Relaxed structures: RhPoBr

One point defect at a time was put into a sheet of RhPoBr: Br vacancy; Rh vacancy; Po vacancy. The perfect cell has 36 atoms. In each cell the atoms and the in-plane lattice relaxed.

A sheet of RhPoBr, relaxed in HSE06:
36
Lattice="-6.8282 11.4077 0 -6.8282 -11.4077 0 0 0 15.9287" pbc="T T F"
Br -5.701 -9.506 6.52
Br -5.701 -5.704 6.52
Br -5.701 -1.901 6.52
Br -5.701 1.901 6.52
Br -5.701 5.704 6.52
Br -5.701 9.506 6.52
Po -9.107 -3.803 6.584
Po -2.279 -3.803 6.584
Po -9.107 0 6.584
Po -2.279 0 6.584
Po -9.107 3.803 6.584
Po -2.279 3.803 6.584
Rh -6.834 -7.605 7.959
Rh -3.505 -5.704 7.97
Rh -6.834 -3.803 7.959
Rh -10.333 -1.901 7.97
Rh -3.505 -1.901 7.97
Rh -6.834 0 7.959
Rh -0.006 0 7.959
Rh -10.333 1.901 7.97
Rh -3.505 1.901 7.97
Rh -6.834 3.803 7.959
Rh -3.505 5.704 7.97
Rh -6.834 7.605 7.959
Po -8.06 -5.704 9.345
Po -8.06 -1.901 9.345
Po -1.232 -1.901 9.345
Po -8.06 1.901 9.345
Po -1.232 1.901 9.345
Po -8.06 5.704 9.345
Br -4.637 -7.605 9.408
Br -4.637 -3.803 9.408
Br -11.466 0 9.408
Br -4.637 0 9.408
Br -4.637 3.803 9.408
Br -4.637 7.605 9.408

A sheet of RhPoBr, relaxed in PBEsol:
36
Lattice="-6.8149 11.3998 0 -6.8149 -11.3998 0 0 0 15.9287" pbc="T T F"
Br -5.685 -9.5 6.554
Br -5.685 -5.7 6.554
Po -9.089 -3.8 6.594
Po -2.274 -3.8 6.594
Br -5.685 -1.9 6.554
Po -9.089 0 6.594
Po -2.274 0 6.594
Br -5.685 1.9 6.554
Po -9.089 3.8 6.594
Po -2.274 3.8 6.594
Br -5.685 5.7 6.554
Br -5.685 9.5 6.554
Rh -6.818 -7.6 7.965
Rh -3.501 -5.7 7.964
Rh -6.818 -3.8 7.965
Rh -10.316 -1.9 7.964
Rh -3.501 -1.9 7.964
Rh -6.818 0 7.965
Rh -0.003 0 7.965
Rh -10.316 1.9 7.964
Rh -3.501 1.9 7.964
Rh -6.818 3.8 7.965
Rh -3.501 5.7 7.964
Rh -6.818 7.6 7.965
Po -8.045 -5.7 9.335
Po -8.045 -1.9 9.335
Po -1.23 -1.9 9.335
Po -8.045 1.9 9.335
Po -1.23 1.9 9.335
Po -8.045 5.7 9.335
Br -4.633 -7.6 9.374
Br -4.633 -3.8 9.374
Br -11.448 0 9.374
Br -4.633 0 9.374
Br -4.633 3.8 9.374
Br -4.633 7.6 9.374

A sheet of RhPoBr, relaxed in r2SCAN:
36
Lattice="-6.8545 11.4503 0 -6.8545 -11.4503 0 0 0 15.9287" pbc="T T F"
Br -5.714 -9.542 6.496
Br -5.714 -5.725 6.496
Br -5.714 -1.908 6.496
Br -5.714 1.908 6.496
Br -5.714 5.725 6.496
Br -5.714 9.542 6.496
Po -9.14 -3.817 6.569
Po -2.286 -3.817 6.569
Po -9.14 0 6.569
Po -2.286 0 6.569
Po -9.14 3.817 6.569
Po -2.286 3.817 6.569
Rh -6.875 -7.634 7.969
Rh -3.503 -5.725 7.96
Rh -6.875 -3.817 7.969
Rh -10.358 -1.908 7.96
Rh -3.503 -1.908 7.96
Rh -6.875 0 7.969
Rh -0.021 0 7.969
Rh -10.358 1.908 7.96
Rh -3.503 1.908 7.96
Rh -6.875 3.817 7.969
Rh -3.503 5.725 7.96
Rh -6.875 7.634 7.969
Br -4.664 -7.634 9.433
Po -8.093 -5.725 9.359
Br -4.664 -3.817 9.433
Po -8.093 -1.908 9.359
Po -1.238 -1.908 9.359
Br -11.519 0 9.433
Br -4.664 0 9.433
Po -8.093 1.908 9.359
Po -1.238 1.908 9.359
Br -4.664 3.817 9.433
Po -8.093 5.725 9.359
Br -4.664 7.634 9.433

A neutral Br vacancy in a sheet of RhPoBr, 36-atom cell, spin-polarized, relaxed in HSE06:
35
Lattice="-6.8015 11.3406 0 -6.8015 -11.3406 0 0 0 15.9287" pbc="T T F"
Br -5.67 -5.727 6.507
Br -5.674 -1.892 6.497
Br -12.472 -1.834 6.507
Br -5.683 1.89 6.501
Br -5.674 5.672 6.497
Po -9.017 -7.588 6.595
Po -9.073 -3.784 6.566
Po -2.271 -3.776 6.566
Po -9.116 0.017 6.575
Po -2.215 0.028 6.595
Po -9.116 3.764 6.575
Rh -6.803 -3.798 7.936
Rh -6.82 0.002 7.943
Rh -6.82 3.778 7.943
Rh -6.803 7.579 7.936
Rh -6.779 -7.568 8.014
Rh -3.493 -5.662 7.973
Rh -10.295 -1.899 7.973
Rh -3.481 -1.88 7.962
Rh -13.581 0.008 8.014
Rh -10.321 1.89 8.035
Rh -3.485 1.89 7.986
Rh -3.481 5.66 7.962
Po -8.024 -1.907 9.342
Po -8.017 1.89 9.336
Po -8.024 5.687 9.342
Br -4.627 -7.581 9.421
Po -8.04 -5.65 9.366
Br -4.631 -3.78 9.408
Po -1.239 -1.91 9.366
Br -11.429 0.02 9.421
Br -4.644 -0.004 9.408
Po -1.216 1.89 9.374
Br -4.644 3.784 9.408
Br -4.631 7.561 9.408

A neutral Br vacancy in a sheet of RhPoBr, 36-atom cell, spin-polarized, relaxed in PBEsol:
35
Lattice="-6.7799 11.3098 0 -6.7799 -11.3098 0 0 0 15.9287" pbc="T T F"
Br -5.657 -5.723 6.532
Br -5.655 -1.889 6.547
Br -12.436 -1.817 6.532
Br -5.665 1.885 6.537
Br -5.655 5.658 6.547
Po -8.978 -7.571 6.595
Po -9.039 -3.78 6.565
Po -2.259 -3.76 6.565
Po -9.094 0.02 6.579
Po -2.199 0.031 6.595
Po -9.094 3.75 6.579
Rh -6.779 -3.807 7.948
Rh -6.779 7.577 7.948
Rh -6.746 -7.552 8.025
Rh -3.488 -5.639 7.96
Rh -10.268 -1.901 7.96
Rh -3.462 -1.867 7.954
Rh -13.525 0.012 8.025
Rh -6.808 0.011 7.961
Rh -10.303 1.885 8.019
Rh -3.475 1.885 7.968
Rh -6.808 3.758 7.961
Rh -3.462 5.637 7.954
Po -8.007 -1.907 9.332
Po -8.007 5.677 9.332
Br -4.609 -7.556 9.383
Po -8.017 -5.643 9.364
Br -4.613 -3.762 9.38
Po -1.237 -1.897 9.364
Br -11.389 0.016 9.383
Br -4.625 0.003 9.377
Po -7.999 1.885 9.352
Po -1.213 1.885 9.371
Br -4.625 3.767 9.377
Br -4.613 7.532 9.38

A neutral Br vacancy in a sheet of RhPoBr, 36-atom cell, spin-polarized, relaxed in r2SCAN:
35
Lattice="-6.8141 11.4102 0 -6.8141 -11.4102 0 0 0 15.9287" pbc="T T F"
Br -5.682 -5.763 6.481
Po -9.086 -3.809 6.549
Po -2.272 -3.798 6.549
Br -5.681 -1.903 6.483
Br -12.496 -1.844 6.481
Br -5.693 1.902 6.477
Br -5.681 5.706 6.483
Po -9.033 -7.633 6.571
Po -9.139 0.023 6.565
Po -2.219 0.026 6.571
Po -9.139 3.781 6.565
Rh -3.468 -1.889 7.949
Rh -3.468 5.693 7.949
Rh -6.799 -7.613 8.022
Rh -3.491 -5.693 7.959
Rh -6.827 -3.825 7.956
Rh -10.305 -1.914 7.959
Rh -13.614 0.006 8.022
Rh -6.851 0.012 7.96
Rh -10.336 1.902 8.02
Rh -3.477 1.902 7.96
Rh -6.851 3.791 7.96
Rh -6.827 7.628 7.956
Br -4.641 -7.632 9.436
Po -8.053 -5.69 9.38
Br -4.64 -3.803 9.436
Po -8.041 -1.912 9.351
Po -1.239 -1.917 9.38
Br -11.455 0.025 9.436
Br -4.649 0.001 9.426
Po -8.034 1.902 9.368
Po -1.21 1.902 9.378
Br -4.649 3.802 9.426
Po -8.041 5.716 9.351
Br -4.64 7.606 9.436

A neutral Rh vacancy in a sheet of RhPoBr, 36-atom cell, spin-polarized, relaxed in HSE06:
35
Lattice="-6.8412 11.1883 0 -6.8412 -11.1883 0 0 0 15.9287" pbc="T T F"
Br -5.881 -9.324 6.457
Po -9.092 -7.443 6.545
Br -5.696 -5.599 6.507
Br -12.537 -1.859 6.507
Br -5.733 -1.822 6.475
Po -2.251 -0.016 6.545
Br -5.661 1.865 6.465
Br -5.733 5.552 6.475
Po -9.126 -3.604 6.574
Po -9.114 0.223 6.648
Po -9.114 3.506 6.648
Po -9.126 7.333 6.574
Rh -6.847 -3.692 7.946
Rh -3.5 -1.908 7.924
Rh -3.486 1.865 7.939
Rh -3.5 5.637 7.924
Rh -6.847 7.421 7.946
Rh -6.852 -7.455 7.968
Rh -10.373 -1.672 8.018
Rh -6.822 0.042 7.967
Rh -0.011 -0.004 7.968
Rh -6.822 3.687 7.967
Rh -10.373 5.402 8.018
Po -8.09 -5.563 9.34
Br -4.614 -3.807 9.332
Po -1.249 -1.896 9.34
Br -4.614 7.537 9.332
Po -8.078 -1.822 9.365
Br -4.628 -0.049 9.372
Po -1.247 1.865 9.356
Br -4.628 3.779 9.372
Po -8.078 5.552 9.365
Br -4.777 -7.397 9.53
Br -11.618 -0.062 9.53
Po -7.882 1.865 9.521

A neutral Rh vacancy in a sheet of RhPoBr, 36-atom cell, spin-polarized, relaxed in PBEsol:
35
Lattice="-6.8101 11.1869 0 -6.8101 -11.1869 0 0 0 15.9287" pbc="T T F"
Br -5.817 -9.322 6.497
Po -9.034 -7.445 6.548
Br -5.676 -5.594 6.531
Br -5.686 -1.822 6.504
Po -2.224 -0.013 6.548
Br -5.643 1.864 6.475
Br -5.686 5.551 6.504
Br -5.676 9.323 6.531
Po -9.082 -3.621 6.579
Po -9.088 0.186 6.643
Po -9.088 3.543 6.643
Po -9.082 7.35 6.579
Rh -3.48 -1.895 7.922
Rh -3.476 1.864 7.923
Rh -3.48 5.624 7.922
Rh -6.808 -7.455 7.99
Rh -3.519 -5.773 8.003
Rh -6.811 -3.686 7.956
Rh -10.329 -1.685 8.003
Rh -6.806 0.049 7.962
Rh -6.806 3.68 7.962
Rh -6.811 7.415 7.956
Rh -6.808 11.184 7.99
Po -8.046 -5.562 9.342
Br -4.6 -3.788 9.312
Po -1.236 -1.896 9.342
Br -4.61 -0.036 9.345
Br -4.61 3.765 9.345
Br -4.6 7.517 9.312
Po -8.044 -1.816 9.355
Po -1.248 1.864 9.354
Po -8.044 5.545 9.355
Br -4.75 -7.373 9.522
Br -11.56 -0.085 9.522
Po -7.908 1.864 9.48

A neutral Rh vacancy in a sheet of RhPoBr, 36-atom cell, spin-polarized, relaxed in r2SCAN:
35
Lattice="-6.8542 11.2584 0 -6.8542 -11.2584 0 0 0 15.9287" pbc="T T F"
Br -5.864 -9.382 6.44
Br -5.677 1.876 6.448
Po -9.1 -7.492 6.527
Br -5.711 -5.626 6.474
Br -5.737 -1.824 6.462
Po -2.246 -0.014 6.527
Br -5.737 5.577 6.462
Br -5.711 9.378 6.474
Po -9.149 -3.648 6.553
Po -9.13 0.193 6.622
Po -9.13 3.559 6.622
Po -9.149 7.401 6.553
Rh -3.493 -1.909 7.918
Rh -3.479 1.876 7.923
Rh -3.493 5.662 7.918
Rh -6.868 -7.504 7.977
Rh -6.878 -3.707 7.957
Rh -10.382 -1.697 7.99
Rh -0.014 -0.002 7.977
Rh -6.866 0.056 7.994
Rh -6.866 3.697 7.994
Rh -10.382 5.449 7.99
Rh -6.878 7.46 7.957
Po -8.097 -5.604 9.351
Br -4.639 -3.813 9.363
Po -1.243 -1.902 9.351
Po -8.108 -1.835 9.381
Br -4.639 -0.045 9.407
Po -1.244 1.876 9.362
Br -4.639 3.798 9.407
Po -8.108 5.588 9.381
Br -4.639 7.566 9.363
Br -4.766 -7.442 9.531
Br -11.621 -0.064 9.531
Po -7.885 1.876 9.57

A neutral Po vacancy in a sheet of RhPoBr, 36-atom cell, relaxed in HSE06:
35
Lattice="-6.7508 11.2678 0 -6.7508 -11.2678 0 0 0 15.9287" pbc="T T F"
Po -8.997 -7.489 6.549
Br -5.626 -5.639 6.482
Br -5.719 -1.853 6.484
Br -12.32 -1.823 6.509
Po -2.255 0 6.533
Br -12.32 1.823 6.509
Br -5.719 1.853 6.484
Br -5.626 5.639 6.482
Po -8.997 7.489 6.549
Po -9.003 -3.611 6.606
Po -9.003 3.611 6.606
Rh -6.731 -7.535 7.925
Rh -3.454 -5.679 7.94
Rh -3.506 -1.884 7.918
Rh -3.506 1.884 7.918
Rh -3.454 5.679 7.94
Rh -6.731 7.535 7.925
Rh -6.746 -3.727 7.981
Rh -6.899 0 8.039
Rh -0.011 0 7.959
Rh -6.746 3.727 7.981
Rh -10.16 -1.742 8.108
Rh -10.16 1.742 8.108
Po -7.954 -5.647 9.343
Br -11.266 -3.642 9.339
Po -1.256 -1.883 9.332
Br -4.714 0 9.317
Po -1.256 1.883 9.332
Br -11.266 3.642 9.339
Po -7.954 5.647 9.343
Br -4.561 -3.785 9.413
Br -4.561 3.785 9.413
Po -7.946 -1.887 9.472
Br -11.371 0 9.532
Po -7.946 1.887 9.472

A neutral Po vacancy in a sheet of RhPoBr, 36-atom cell, relaxed in PBEsol:
35
Lattice="-6.7404 11.2129 0 -6.7404 -11.2129 0 0 0 15.9287" pbc="T T F"
Br -5.614 -5.61 6.508
Br -12.279 -1.808 6.544
Br -5.706 -1.838 6.496
Po -2.247 0 6.535
Br -12.279 1.808 6.544
Br -5.706 1.838 6.496
Br -5.614 5.61 6.508
Po -8.977 -7.446 6.55
Po -8.988 -3.56 6.617
Po -8.988 3.56 6.617
Po -8.977 7.446 6.55
Rh -6.713 -7.502 7.937
Rh -3.448 -5.661 7.929
Rh -3.505 -1.876 7.901
Rh -3.505 1.876 7.901
Rh -3.448 5.661 7.929
Rh -6.713 7.502 7.937
Rh -6.739 -3.7 7.988
Rh -6.896 0 8.05
Rh -0.013 0 7.982
Rh -6.739 3.7 7.988
Rh -10.139 -1.702 8.12
Rh -10.139 1.702 8.12
Po -7.944 -5.614 9.332
Br -11.263 -3.629 9.309
Po -1.264 -1.878 9.327
Br -4.701 0 9.27
Po -1.264 1.878 9.327
Br -11.263 3.629 9.309
Po -7.944 5.614 9.332
Br -4.558 -3.77 9.379
Br -4.558 3.77 9.379
Po -7.934 -1.874 9.479
Br -11.377 0 9.517
Po -7.934 1.874 9.479

A neutral Po vacancy in a sheet of RhPoBr, 36-atom cell, relaxed in r2SCAN:
35
Lattice="-6.784 11.3045 0 -6.784 -11.3045 0 0 0 15.9287" pbc="T T F"
Po -9.036 -7.506 6.529
Br -5.649 -5.655 6.459
Br -5.733 -1.858 6.459
Br -12.369 -1.831 6.492
Po -2.26 0 6.519
Br -12.369 1.831 6.492
Br -5.733 1.858 6.459
Br -5.649 5.655 6.459
Po -9.036 7.506 6.529
Po -9.046 -3.609 6.593
Po -9.046 3.609 6.593
Rh -6.777 -7.556 7.938
Rh -3.459 -5.7 7.923
Rh -3.505 -1.893 7.899
Rh -3.505 1.893 7.899
Rh -3.459 5.7 7.923
Rh -6.777 7.556 7.938
Rh -6.8 -3.729 7.993
Rh -0.023 0 7.972
Rh -6.8 3.729 7.993
Rh -10.197 -1.75 8.111
Rh -6.948 0 8.063
Rh -10.197 1.75 8.111
Po -1.26 -1.889 9.342
Br -4.731 0 9.329
Po -1.26 1.889 9.342
Po -7.996 -5.657 9.35
Br -4.594 -3.798 9.431
Br -11.344 -3.665 9.368
Br -11.344 3.665 9.368
Br -4.594 3.798 9.431
Po -7.996 5.657 9.35
Po -7.99 -1.891 9.491
Br -11.429 0 9.546
Po -7.99 1.891 9.491
